Relaxed structures from a DFT study of gaseous Hthd; name: 2,2,6,6-tetramethyl-3,5-heptanedione (enol)

They can include metastable forms and fragments. An ion may have rearranged or come apart. Learned potentials proposed many of the starting structures.

The neutral form of the molecule with SMILES CC(C)(C)/C(O)=C/C(C(C)(C)C)=O (11 C, 20 H and 2 O atoms, singlet), relaxed in ωB97X-D3(BJ):
33
pbc="F F F"
C -3.385 -0.094 -1.126
C -2.308 0.887 -0.627
C -2.423 2.22 -1.392
C -2.499 1.139 0.872
C -0.945 0.285 -0.934
O -0.748 0.055 -2.225
C 0.022 -0.008 -0.006
C 1.288 -0.582 -0.42
C 2.347 -0.902 0.643
C 2.722 0.398 1.38
C 1.761 -1.921 1.637
C 3.591 -1.492 -0.028
O 1.525 -0.816 -1.619
H -3.312 -1.059 -0.599
H -4.387 0.325 -0.938
H -3.282 -0.281 -2.204
H -3.411 2.671 -1.208
H -1.653 2.933 -1.057
H -2.305 2.067 -2.474
H -3.496 1.574 1.046
H -1.752 1.847 1.264
H -2.435 0.206 1.453
H 0.179 -0.337 -2.292
H -0.163 0.189 1.046
H 3.112 1.151 0.678
H 3.507 0.189 2.125
H 1.863 0.836 1.91
H 1.455 -2.845 1.121
H 0.885 -1.522 2.171
H 2.521 -2.187 2.389
H 4.024 -0.787 -0.752
H 3.349 -2.417 -0.571
H 4.351 -1.722 0.736

The cation of the molecule with SMILES CC(C)(C)/C(O)=C/C(C(C)(C)C)=O (11 C, 20 H and 2 O atoms, charge +1, doublet), relaxed in ωB97X-D3(BJ):
33
pbc="F F F"
C -3.029 -0.23 -0.253
C -2.264 1.052 -0.661
C -2.93 1.714 -1.872
C -2.202 2.038 0.531
C -0.856 0.654 -0.989
O -0.381 0.881 -2.142
C 0.012 -0.001 -0.016
C 1.4 -0.373 -0.388
C 2.296 -1.05 0.622
C 2.433 -0.112 1.841
C 1.623 -2.376 1.039
C 3.667 -1.318 -0.006
O 1.761 -0.102 -1.541
H -2.608 -0.712 0.643
H -4.066 0.051 -0.017
H -3.055 -0.963 -1.073
H -3.958 1.995 -1.604
H -2.394 2.623 -2.182
H -2.974 1.031 -2.733
H -3.23 2.345 0.775
H -1.629 2.943 0.276
H -1.77 1.586 1.437
H 0.621 0.519 -2.146
H -0.372 -0.211 0.981
H 2.877 0.855 1.558
H 3.1 -0.585 2.576
H 1.472 0.075 2.348
H 1.485 -3.046 0.177
H 0.647 -2.225 1.529
H 2.273 -2.888 1.763
H 4.153 -0.383 -0.322
H 3.585 -1.973 -0.885
H 4.314 -1.811 0.734

The anion of the molecule with SMILES CC(C)(C)/C(O)=C/C(C(C)(C)C)=O (11 C, 20 H and 2 O atoms, charge -1, doublet), relaxed in ωB97X-D3(BJ):
33
pbc="F F F"
C -3.211 -0.114 -1.645
C -2.389 0.761 -0.672
C -2.697 2.245 -0.966
C -2.82 0.441 0.765
C -0.911 0.5 -0.889
O -0.487 0.786 -2.166
C 0.011 -0.005 0.041
C 1.364 -0.225 -0.293
C 2.394 -0.771 0.713
C 3.527 0.264 0.853
C 1.808 -1.058 2.101
C 2.982 -2.074 0.139
O 1.828 0.03 -1.493
H -3.046 -1.183 -1.431
H -4.293 0.098 -1.561
H -2.893 0.075 -2.682
H -3.78 2.454 -0.886
H -2.162 2.895 -0.255
H -2.36 2.507 -1.98
H -3.898 0.645 0.894
H -2.265 1.054 1.493
H -2.641 -0.619 1.008
H 0.507 0.54 -2.132
H -0.338 -0.229 1.048
H 3.923 0.511 -0.143
H 4.349 -0.12 1.486
H 3.144 1.194 1.306
H 1.001 -1.808 2.048
H 1.392 -0.145 2.558
H 2.592 -1.449 2.774
H 3.363 -1.89 -0.876
H 2.203 -2.852 0.072
H 3.805 -2.458 0.772

The neutral form of the molecule with SMILES CC(C)(C)/C(O)=C/[C]=O (7 C, 11 H and 2 O atoms, doublet), relaxed in ωB97X-D3(BJ):
20
pbc="F F F"
C -0.849 1.545 0.173
C -0.564 0.071 -0.134
C -0.835 -0.206 -1.626
C -1.469 -0.821 0.737
C 0.882 -0.297 0.159
O 1.15 -1.576 -0.104
C 1.836 0.56 0.643
C 3.176 0.077 0.88
O 3.617 -1.031 0.707
H -1.903 1.766 -0.053
H -0.677 1.78 1.235
H -0.227 2.216 -0.439
H -0.662 -1.263 -1.873
H -1.882 0.041 -1.862
H -0.184 0.411 -2.265
H -1.278 -0.65 1.808
H -2.526 -0.584 0.535
H -1.305 -1.887 0.521
H 2.094 -1.753 0.104
H 1.604 1.6 0.853

The cation of the molecule with SMILES CC(C)(C)/C(O)=C/[C]=O (7 C, 11 H and 2 O atoms, charge +1, singlet), relaxed in ωB97X-D3(BJ):
20
pbc="F F F"
C -1.079 -0.629 -1.427
C -0.523 -0.012 -0.135
C -0.863 1.494 -0.081
C -1.109 -0.742 1.095
C 0.984 -0.16 -0.089
O 1.628 -0.772 -1.045
C 1.753 0.339 0.967
C 3.109 0.17 0.954
O 4.233 0.036 0.953
H -0.701 -0.123 -2.332
H -2.171 -0.511 -1.44
H -0.886 -1.714 -1.492
H -0.416 2.042 -0.924
H -1.955 1.609 -0.139
H -0.529 1.96 0.858
H -2.205 -0.663 1.06
H -0.843 -1.81 1.097
H -0.771 -0.294 2.04
H 1.019 -1.086 -1.739
H 1.325 0.867 1.821

The anion of the molecule with SMILES CC(C)(C)/C(O)=C/[C]=O (7 C, 11 H and 2 O atoms, charge -1, singlet), relaxed in ωB97X-D3(BJ):
20
pbc="F F F"
C -1.252 -0.542 -1.404
C -0.674 -0.11 -0.047
C -0.946 1.385 0.161
C -1.361 -0.906 1.075
C 0.84 -0.508 -0.039
O 1.067 -1.728 -0.211
C 1.819 0.5 0.156
C 3.21 0.203 0.174
O 4.146 1.009 0.336
H -0.78 0.024 -2.225
H -2.342 -0.364 -1.444
H -1.055 -1.611 -1.572
H -0.479 1.993 -0.629
H -2.035 1.576 0.14
H -0.558 1.735 1.13
H -2.453 -0.733 1.07
H -1.165 -1.981 0.945
H -0.969 -0.605 2.061
H 3.451 -0.878 0.025
H 1.536 1.544 0.299

The neutral form of the molecule with SMILES CC(C)(C)/[C]=C/C(=O)C(C)(C)C (11 C, 19 H and 1 O atoms, doublet), relaxed in ωB97X-D3(BJ):
31
pbc="F F F"
C 3.118 -1.125 -0.129
C 2.216 0.125 -0.186
C 2.384 0.834 -1.543
C 2.581 1.089 0.957
C 0.796 -0.286 -0.033
C 0.057 -1.366 0.136
C -1.436 -1.425 0.26
O -1.959 -2.512 0.415
C -2.275 -0.135 0.192
C -2.056 0.551 -1.169
C -3.755 -0.503 0.345
C -1.861 0.81 1.335
H 3.008 -1.648 0.833
H 4.174 -0.829 -0.243
H 2.869 -1.829 -0.938
H 1.744 1.728 -1.603
H 2.117 0.162 -2.374
H 3.432 1.15 -1.676
H 1.944 1.987 0.935
H 3.631 1.41 0.859
H 2.458 0.603 1.938
H 0.528 -2.36 0.203
H -1.015 0.883 -1.297
H -2.306 -0.128 -2
H -2.709 1.436 -1.245
H -3.942 -1.006 1.305
H -4.079 -1.187 -0.453
H -4.371 0.409 0.299
H -2.508 1.702 1.33
H -1.97 0.317 2.315
H -0.818 1.144 1.231

The cation of the molecule with SMILES CC(C)(C)/[C]=C/C(=O)C(C)(C)C (11 C, 19 H and 1 O atoms, charge +1, singlet), relaxed in ωB97X-D3(BJ):
31
pbc="F F F"
C 3.428 0.711 -0.031
C 2.22 0.98 -0.937
C 2.581 1.258 -2.402
C 1.348 2.202 -0.345
C 1.129 0.107 -0.764
C 0.066 -0.58 -0.574
C -1.296 -0.015 -0.029
O -1.606 1.102 -0.315
C -2.087 -1.001 0.823
C -1.191 -1.486 1.977
C -3.325 -0.276 1.364
C -2.508 -2.184 -0.07
H 3.124 0.511 1.007
H 4.084 1.594 -0.043
H 3.999 -0.149 -0.409
H 1.691 1.491 -3.003
H 3.09 0.386 -2.839
H 3.27 2.115 -2.441
H 0.397 2.372 -0.871
H 2.01 3.06 -0.536
H 1.179 2.102 0.735
H 0.13 -1.653 -0.806
H -0.301 -2.032 1.623
H -0.861 -0.648 2.61
H -1.766 -2.179 2.61
H -3.966 0.083 0.546
H -3.043 0.59 1.98
H -3.908 -0.97 1.986
H -3.134 -2.867 0.523
H -3.102 -1.848 -0.934
H -1.653 -2.775 -0.436

The anion of the molecule with SMILES CC(C)(C)/[C]=C/C(=O)C(C)(C)C (11 C, 19 H and 1 O atoms, charge -1, singlet), relaxed in ωB97X-D3(BJ):
31
pbc="F F F"
C 3.106 0.234 -0.317
C 1.973 -0.572 -0.979
C 2.317 -2.071 -0.863
C 1.923 -0.203 -2.473
C 0.656 -0.098 -0.349
C -0.105 -1.032 0.289
C -1.393 -0.789 0.962
O -1.991 -1.717 1.516
C -2.043 0.623 1.004
C -2.31 1.117 -0.429
C -3.372 0.545 1.767
C -1.103 1.608 1.722
H 2.907 1.314 -0.413
H 4.087 0.006 -0.778
H 3.168 0.001 0.76
H 1.54 -2.695 -1.336
H 2.392 -2.383 0.192
H 3.282 -2.298 -1.354
H 1.114 -0.756 -2.98
H 2.877 -0.443 -2.981
H 1.714 0.872 -2.589
H 0.154 -2.105 0.386
H -1.355 1.22 -0.965
H -2.949 0.402 -0.977
H -2.833 2.09 -0.4
H -3.221 0.191 2.799
H -4.071 -0.155 1.283
H -3.839 1.546 1.8
H -1.592 2.596 1.812
H -0.867 1.251 2.74
H -0.167 1.702 1.153

The neutral form of the molecule with SMILES [CH2]C(C)(C)/C(O)=C/C(=O)C(C)(C)C (11 C, 19 H and 2 O atoms, doublet), relaxed in ωB97X-D3(BJ):
32
pbc="F F F"
C 2.383 1.375 -1.039
C 2.615 0.095 -0.29
C 3.496 0.366 0.948
C 3.301 -0.934 -1.212
C 1.299 -0.515 0.196
O 1.452 -1.649 0.866
C 0.061 0.031 -0.022
C -1.128 -0.628 0.483
O -1.046 -1.693 1.121
C -2.502 0.004 0.221
C -3.598 -0.863 0.847
C -2.53 1.411 0.847
C -2.721 0.1 -1.3
H 2.17 1.362 -2.112
H 2.31 2.327 -0.505
H 4.464 0.782 0.631
H 3.676 -0.562 1.509
H 3.011 1.09 1.622
H 2.675 -1.146 -2.094
H 3.478 -1.879 -0.678
H 4.266 -0.536 -1.56
H 0.518 -1.934 1.124
H -0.013 0.962 -0.579
H -3.458 -0.958 1.934
H -4.584 -0.409 0.658
H -3.592 -1.878 0.425
H -1.78 2.078 0.398
H -3.522 1.865 0.693
H -2.342 1.364 1.931
H -3.717 0.524 -1.506
H -1.973 0.745 -1.786
H -2.671 -0.895 -1.77

The cation of the molecule with SMILES [CH2]C(C)(C)/C(O)=C/C(=O)C(C)(C)C (11 C, 19 H and 2 O atoms, charge +1, singlet), relaxed in ωB97X-D3(BJ):
32
pbc="F F F"
C 1.134 1.075 1.116
C 2.123 0.452 0.139
C 2.513 -0.982 0.563
C 3.364 1.353 0.049
C 1.405 0.352 -1.183
O 2.179 0.326 -2.239
C 0.03 0.2 -1.237
C -0.694 0.101 -0.036
O -0.154 0.406 1.107
C -2.122 -0.385 0.072
C -2.107 -1.651 0.958
C -2.95 0.729 0.75
C -2.717 -0.718 -1.302
H 1.488 1.002 2.151
H 0.936 2.13 0.867
H 3.063 -0.937 1.515
H 3.169 -1.443 -0.189
H 1.631 -1.624 0.702
H 3.112 2.356 -0.327
H 4.117 0.912 -0.616
H 3.811 1.459 1.049
H 1.68 0.205 -3.065
H -0.478 0.024 -2.184
H -1.727 -1.435 1.966
H -3.135 -2.028 1.051
H -1.493 -2.448 0.509
H -2.945 1.653 0.151
H -3.992 0.389 0.839
H -2.574 0.955 1.757
H -3.751 -1.064 -1.165
H -2.753 0.164 -1.961
H -2.165 -1.525 -1.807

The anion of the molecule with SMILES [CH2]C(C)(C)/C(O)=C/C(=O)C(C)(C)C (11 C, 19 H and 2 O atoms, charge -1, singlet), relaxed in ωB97X-D3(BJ):
32
pbc="F F F"
C 3.071 1.616 -0.981
C 2.487 0.396 -0.251
C 3.489 -0.768 -0.323
C 2.254 0.761 1.22
C 1.205 -0.05 -1.049
O 1.406 -0.332 -2.243
C -0.036 -0.094 -0.355
C -1.301 -0.474 -0.903
O -1.539 -0.823 -2.067
C -2.512 -0.438 0.103
C -2.708 0.989 0.641
C -2.257 -1.404 1.273
C -3.788 -0.872 -0.627
H 4.031 1.926 -0.528
H 2.374 2.47 -0.929
H 3.66 -1.048 -1.373
H 4.454 -0.489 0.139
H 3.096 -1.653 0.205
H 1.548 1.6 1.323
H 1.854 -0.092 1.792
H 3.209 1.063 1.688
H 3.233 1.374 -2.041
H -0.033 0.185 0.697
H -2.853 1.7 -0.189
H -3.598 1.04 1.296
H -1.836 1.329 1.22
H -2.073 -2.425 0.899
H -3.131 -1.438 1.949
H -1.378 -1.104 1.863
H -3.68 -1.887 -1.035
H -3.998 -0.208 -1.478
H -4.65 -0.852 0.065

The neutral form of the molecule with SMILES C[C](C)/C(O)=C/C(=O)C(C)(C)C (10 C, 17 H and 2 O atoms, doublet), relaxed in ωB97X-D3(BJ):
29
pbc="F F F"
C 4.048 1.067 0.413
C 2.823 0.238 0.188
C 2.992 -1.237 -0.043
C 1.53 0.83 0.208
O 1.474 2.157 0.416
C 0.359 0.092 0.026
C -0.943 0.72 0.053
O -1.062 1.945 0.234
C -2.193 -0.152 -0.147
C -2.248 -1.211 0.969
C -3.447 0.727 -0.085
C -2.112 -0.84 -1.522
H 4.629 0.666 1.263
H 4.712 1.016 -0.469
H 3.803 2.117 0.611
H 2.56 -1.829 0.783
H 2.496 -1.568 -0.971
H 4.057 -1.498 -0.119
H 0.505 2.392 0.396
H 0.433 -0.981 -0.135
H -1.383 -1.89 0.938
H -2.275 -0.736 1.963
H -3.159 -1.822 0.859
H -3.525 1.239 0.885
H -4.345 0.105 -0.227
H -3.428 1.501 -0.865
H -2.036 -0.096 -2.331
H -3.021 -1.438 -1.693
H -1.246 -1.515 -1.597

The cation of the molecule with SMILES C[C](C)/C(O)=C/C(=O)C(C)(C)C (10 C, 17 H and 2 O atoms, charge +1, singlet), relaxed in ωB97X-D3(BJ):
29
pbc="F F F"
C 1.131 2.634 -0.73
C 1.146 1.484 0.272
C 1.448 1.915 1.704
C 2.02 0.346 -0.177
O 3.305 0.56 -0.284
C 1.257 -0.776 -0.406
C -0.073 -0.398 -0.119
O -0.174 0.849 0.258
C -1.33 -1.214 -0.178
C -1.915 -1.263 1.253
C -2.316 -0.503 -1.131
C -1.023 -2.63 -0.68
H 0.402 3.39 -0.407
H 2.129 3.094 -0.768
H 0.862 2.279 -1.736
H 0.719 2.674 2.018
H 1.399 1.059 2.393
H 2.456 2.35 1.745
H 3.794 -0.225 -0.579
H 1.583 -1.76 -0.738
H -1.214 -1.737 1.958
H -2.166 -0.258 1.62
H -2.836 -1.864 1.235
H -2.566 0.506 -0.773
H -3.243 -1.091 -1.181
H -1.905 -0.428 -2.15
H -0.598 -2.62 -1.695
H -1.957 -3.209 -0.719
H -0.333 -3.162 -0.007

The anion of the molecule with SMILES C[C](C)/C(O)=C/C(=O)C(C)(C)C (10 C, 17 H and 2 O atoms, charge -1, singlet), relaxed in ωB97X-D3(BJ):
29
pbc="F F F"
C 2.397 -1.951 1.367
C 2.646 -0.518 0.974
C 4.046 -0.02 1.232
C 1.696 0.293 0.421
O 2.029 1.578 0.103
C 0.308 -0.079 0.12
C -0.588 0.814 -0.441
O -0.304 2.036 -0.75
C -2.049 0.397 -0.751
C -2.381 -1.053 -0.381
C -2.978 1.341 0.031
C -2.278 0.596 -2.259
H 3.059 -2.649 0.813
H 2.607 -2.12 2.444
H 1.363 -2.274 1.185
H 4.803 -0.622 0.687
H 4.158 1.027 0.919
H 4.315 -0.087 2.307
H 1.183 1.982 -0.284
H -0.01 -1.092 0.349
H -1.744 -1.764 -0.931
H -2.24 -1.234 0.697
H -3.434 -1.275 -0.629
H -2.844 1.203 1.117
H -4.037 1.147 -0.216
H -2.736 2.387 -0.21
H -2.023 1.628 -2.543
H -3.331 0.395 -2.528
H -1.635 -0.086 -2.841
